Relaxed structures: I4/mmm MoSi2(001) on F-43m YPtSb(110)

6 cells of MoSi2(001) on 2 of YPtSb(110), with [100] along [001]; the film is strained by +2.6% and −3.2% in the plane and +0.5% along its normal. The learned potential PET-MAD placed the film on the substrate, for up to three pairs of terminations. DFT then relaxed up to 6 Å on each side of the interface, with the rest of the substrate held and the rest of the film rigid, and the same atoms of each slab alone.

The interface (18 Mo, 20 Pt, 20 Sb, 36 Si and 20 Y atoms), relaxed in r2SCAN+rVV10:
114
Lattice="0 6.5655 0 -9.285 0 0 0 0 48" pbc="T T F"
Sb -6.965 6.561 7.289
Sb -2.322 6.561 7.289
Y -6.962 3.272 7.389
Y -2.319 3.272 7.389
Pt -9.283 4.957 7.584
Pt -4.64 4.957 7.584
Y -4.642 0.022 9.713
Y 0 0.022 9.713
Pt -6.966 1.679 9.693
Pt -2.324 1.679 9.693
Sb -4.643 3.266 9.719
Sb -0.001 3.266 9.719
Sb -6.964 0 12.031
Sb -2.321 0 12.031
Y -6.964 3.283 12.031
Y -2.321 3.283 12.031
Pt -4.643 4.924 12.031
Pt 0 4.924 12.031
Y -4.643 0 14.352
Y 0 0 14.352
Pt -6.964 1.641 14.352
Pt -2.321 1.641 14.352
Sb -4.643 3.283 14.352
Sb 0 3.283 14.352
Sb -6.964 0 16.673
Sb -2.321 0 16.673
Y -6.964 3.283 16.673
Y -2.321 3.283 16.673
Pt -4.643 4.924 16.673
Pt 0 4.924 16.673
Y -4.643 0 18.995
Y 0 0 18.995
Pt -6.964 1.641 18.995
Pt -2.321 1.641 18.995
Sb -4.643 3.283 18.995
Sb 0 3.283 18.995
Sb -6.964 0 21.316
Sb -2.321 0 21.316
Y -6.964 3.283 21.316
Y -2.321 3.283 21.316
Pt -4.643 4.924 21.316
Pt 0 4.924 21.316
Y -4.643 0 23.637
Y 0 0 23.637
Pt -6.964 1.641 23.637
Pt -2.321 1.641 23.637
Sb -4.643 3.283 23.637
Sb 0 3.283 23.637
Y -6.964 3.214 25.93
Pt -9.261 4.88 25.927
Pt -4.667 4.88 25.927
Sb -2.321 6.468 25.855
Y -2.321 3.177 26.09
Sb -6.964 6.53 26.052
Sb -9.141 3.33 28.187
Sb -4.786 3.329 28.187
Y -4.27 0.044 28.298
Y -0.373 0.045 28.298
Pt -6.964 1.485 28.456
Pt -2.321 2.841 29.169
Si -2.321 4.962 30.19
Si -2.321 0.936 30.476
Si -8.272 1.162 30.547
Si -5.655 1.162 30.547
Si -8.528 4.432 30.548
Si -5.399 4.432 30.548
Mo -3.881 2.759 31.763
Mo -0.761 2.759 31.763
Mo -3.9 6.074 31.763
Mo -0.742 6.074 31.763
Mo -6.964 2.83 31.896
Mo -6.964 6.011 31.882
Si -2.321 1.115 33.035
Si -2.321 4.421 32.979
Si -8.525 1.145 33.088
Si -5.402 1.146 33.088
Si -8.557 4.414 33.099
Si -5.371 4.414 33.099
Si -6.965 2.782 34.418
Si -3.858 2.78 34.388
Si -0.786 2.78 34.388
Si -6.965 6.06 34.406
Si -3.861 6.059 34.397
Si -0.783 6.059 34.397
Mo -8.512 1.138 35.697
Mo -5.417 1.138 35.697
Mo -2.322 1.138 35.697
Mo -8.512 4.421 35.697
Mo -5.417 4.421 35.697
Mo -2.322 4.421 35.697
Si -6.965 2.78 36.972
Si -3.87 2.78 36.972
Si -0.775 2.78 36.972
Si -6.965 6.063 36.972
Si -3.87 6.063 36.972
Si -0.775 6.063 36.972
Si -8.51 1.137 38.279
Si -5.415 1.137 38.279
Si -2.32 1.137 38.279
Si -8.51 4.419 38.279
Si -5.415 4.419 38.279
Si -2.32 4.419 38.279
Mo -6.964 2.777 39.529
Mo -3.869 2.777 39.529
Mo -0.774 2.777 39.529
Mo -6.964 6.059 39.529
Mo -3.869 6.059 39.529
Mo -0.774 6.059 39.529
Si -8.508 1.134 40.78
Si -5.413 1.134 40.78
Si -2.318 1.134 40.78
Si -8.508 4.417 40.78
Si -5.413 4.417 40.78
Si -2.318 4.417 40.78

The strained slab of I4/mmm MoSi2(001) alone (18 Mo and 36 Si atoms), relaxed in r2SCAN+rVV10:
54
Lattice="0 6.5655 0 -9.285 0 0 0 0 24" pbc="T T F"
Si -8.51 1.1 6.905
Si -5.415 1.1 6.905
Si -2.32 1.1 6.905
Si -8.51 4.383 6.905
Si -5.415 4.383 6.905
Si -2.32 4.383 6.905
Mo -6.963 2.742 8.113
Mo -3.868 2.742 8.113
Mo -0.773 2.742 8.113
Mo -6.963 6.024 8.113
Mo -3.868 6.024 8.113
Mo -0.773 6.024 8.113
Si -8.51 1.1 9.398
Si -5.415 1.1 9.398
Si -2.32 1.1 9.398
Si -8.51 4.383 9.398
Si -5.415 4.383 9.398
Si -2.32 4.383 9.398
Si -6.964 2.742 10.704
Si -3.869 2.742 10.705
Si -0.774 2.742 10.705
Si -6.964 6.025 10.705
Si -3.869 6.025 10.705
Si -0.774 6.025 10.705
Mo -8.512 1.101 12.002
Mo -5.417 1.101 12.002
Mo -2.322 1.101 12.002
Mo -8.512 4.383 12.002
Mo -5.417 4.383 12.002
Mo -2.322 4.383 12.002
Si -6.965 2.742 13.278
Si -3.87 2.742 13.278
Si -0.774 2.742 13.278
Si -6.965 6.025 13.278
Si -3.87 6.025 13.278
Si -0.774 6.025 13.278
Si -8.51 1.099 14.585
Si -5.415 1.099 14.585
Si -2.32 1.099 14.585
Si -8.51 4.381 14.585
Si -5.415 4.381 14.585
Si -2.32 4.381 14.585
Mo -6.964 2.739 15.834
Mo -3.869 2.739 15.834
Mo -0.773 2.739 15.834
Mo -6.964 6.022 15.834
Mo -3.869 6.022 15.834
Mo -0.773 6.022 15.834
Si -8.508 1.096 17.085
Si -5.413 1.096 17.085
Si -2.318 1.096 17.085
Si -8.508 4.379 17.085
Si -5.413 4.379 17.085
Si -2.318 4.379 17.085
